Relaxed crystal structures

Th2CoGe2 (C2/m), relaxed in r2SCAN:
{"group": "C2/m", "cell": {"a": 10.942, "b": 4.14, "c": 10.873, "beta": 114.15}, "sites": [["Th", "4i", 0.0875, 0, 0.3894], ["Th", "4i", 0.307, 0, 0.8605], ["Co", "4i", 0.448, 0, 0.1952], ["Ge", "4i", 0.0505, 0, 0.9128], ["Ge", "4i", 0.3536, 0, 0.3613]]}

Th3Co3Sb4 (I-43d), relaxed in r2SCAN:
{"group": "I-43d", "cell": {"a": 9.637}, "sites": [["Th", "12a", 0.375, 0, 0.25], ["Co", "12b", 0.875, 0, 0.25], ["Sb", "16c", 0.0768, 0.0768, 0.0768]]}

ThTcCoSi2 (I-4m2), relaxed in r2SCAN:
{"group": "I-4m2", "cell": {"a": 4.136, "c": 9.745}, "sites": [["Th", "2a", 0, 0, 0], ["Co", "2c", 0, 0.5, 0.25], ["Tc", "2d", 0, 0.5, 0.75], ["Si", "4e", 0, 0, 0.3661]]}

Th8Tc15Si16 (P-4m2), no spin, relaxed in r2SCAN:
{"group": "P-4m2", "cell": {"a": 8.532, "c": 9.706}, "sites": [["Th", "4j", 0.2505, 0, 0.2497], ["Th", "4k", 0.2513, 0.5, 0.2513], ["Tc", "1b", 0.5, 0.5, 0], ["Tc", "2g", 0, 0.5, 0.0041], ["Tc", "4h", 0.2476, 0.2476, 0], ["Tc", "1c", 0.5, 0.5, 0.5], ["Tc", "1d", 0, 0, 0.5], ["Tc", "2g", 0, 0.5, 0.4959], ["Tc", "4i", 0.2482, 0.2482, 0.5], ["Si", "4j", 0.2473, 0, 0.6202], ["Si", "4j", 0.2489, 0, 0.8838], ["Si", "4k", 0.2485, 0.5, 0.6161], ["Si", "4k", 0.2485, 0.5, 0.8845]]}

ThTcCoSi2 (Cccm), relaxed in r2SCAN:
{"group": "Cccm", "cell": {"a": 9.664, "b": 5.834, "c": 5.911}, "sites": [["Th", "4e", 0.25, 0.25, 0], ["Tc", "4a", 0, 0, 0.25], ["Co", "4b", 0, 0.5, 0.25], ["Si", "8l", 0.1155, 0.7366, 0]]}

ThWCoSi2 (Cccm), relaxed in r2SCAN:
{"group": "Cccm", "cell": {"a": 10.309, "b": 5.804, "c": 5.754}, "sites": [["Th", "4e", 0.25, 0.25, 0], ["W", "4a", 0, 0, 0.25], ["Co", "4b", 0, 0.5, 0.25], ["Si", "8l", 0.1251, 0.7302, 0]]}

Th2Tc3CoSi4 (Ibam), relaxed in r2SCAN:
{"group": "Ibam", "cell": {"a": 5.921, "b": 11.919, "c": 9.755}, "sites": [["Th", "8j", 0.2464, 0.1238, 0], ["Co", "4a", 0, 0, 0.25], ["Tc", "4b", 0.5, 0, 0.25], ["Tc", "8g", 0, 0.2499, 0.25], ["Si", "16k", 0.2425, 0.1212, 0.3664]]}

Th2Tc2FeCoSi4 (Ibam), relaxed in r2SCAN:
{"group": "Ibam", "cell": {"a": 5.933, "b": 11.644, "c": 9.757}, "sites": [["Th", "8j", 0.2487, 0.1228, 0], ["Co", "4a", 0, 0, 0.25], ["Fe", "4b", 0.5, 0, 0.25], ["Tc", "8g", 0, 0.252, 0.25], ["Si", "16k", 0.2448, 0.1185, 0.3657]]}

Th2MoTc2CoSi4 (Ibam), relaxed in r2SCAN:
{"group": "Ibam", "cell": {"a": 5.952, "b": 11.636, "c": 10.077}, "sites": [["Th", "8j", 0.2486, 0.1261, 0], ["Co", "4a", 0, 0, 0.25], ["Mo", "4b", 0.5, 0, 0.25], ["Tc", "8g", 0, 0.2566, 0.25], ["Si", "16k", 0.2313, 0.1226, 0.372]]}

Th2Tc2CoNiSi4 (Ibam), relaxed in r2SCAN:
{"group": "Ibam", "cell": {"a": 5.898, "b": 11.63, "c": 9.799}, "sites": [["Th", "8j", 0.2501, 0.1236, 0], ["Co", "4a", 0, 0, 0.25], ["Ni", "4b", 0.5, 0, 0.25], ["Tc", "8g", 0, 0.2516, 0.25], ["Si", "16k", 0.247, 0.1195, 0.3676]]}

Th2Tc3CoSi4 (Ccce), relaxed in r2SCAN:
{"group": "Ccce", "origin": 1, "cell": {"a": 5.931, "b": 9.713, "c": 11.962}, "sites": [["Th", "8h", 0.25, 0.25, 0.1237], ["Co", "4a", 0, 0, 0], ["Tc", "4b", 0, 0, 0.5], ["Tc", "8g", 0, 0, 0.2504], ["Si", "16i", 0.2441, 0.8842, 0.1216]]}
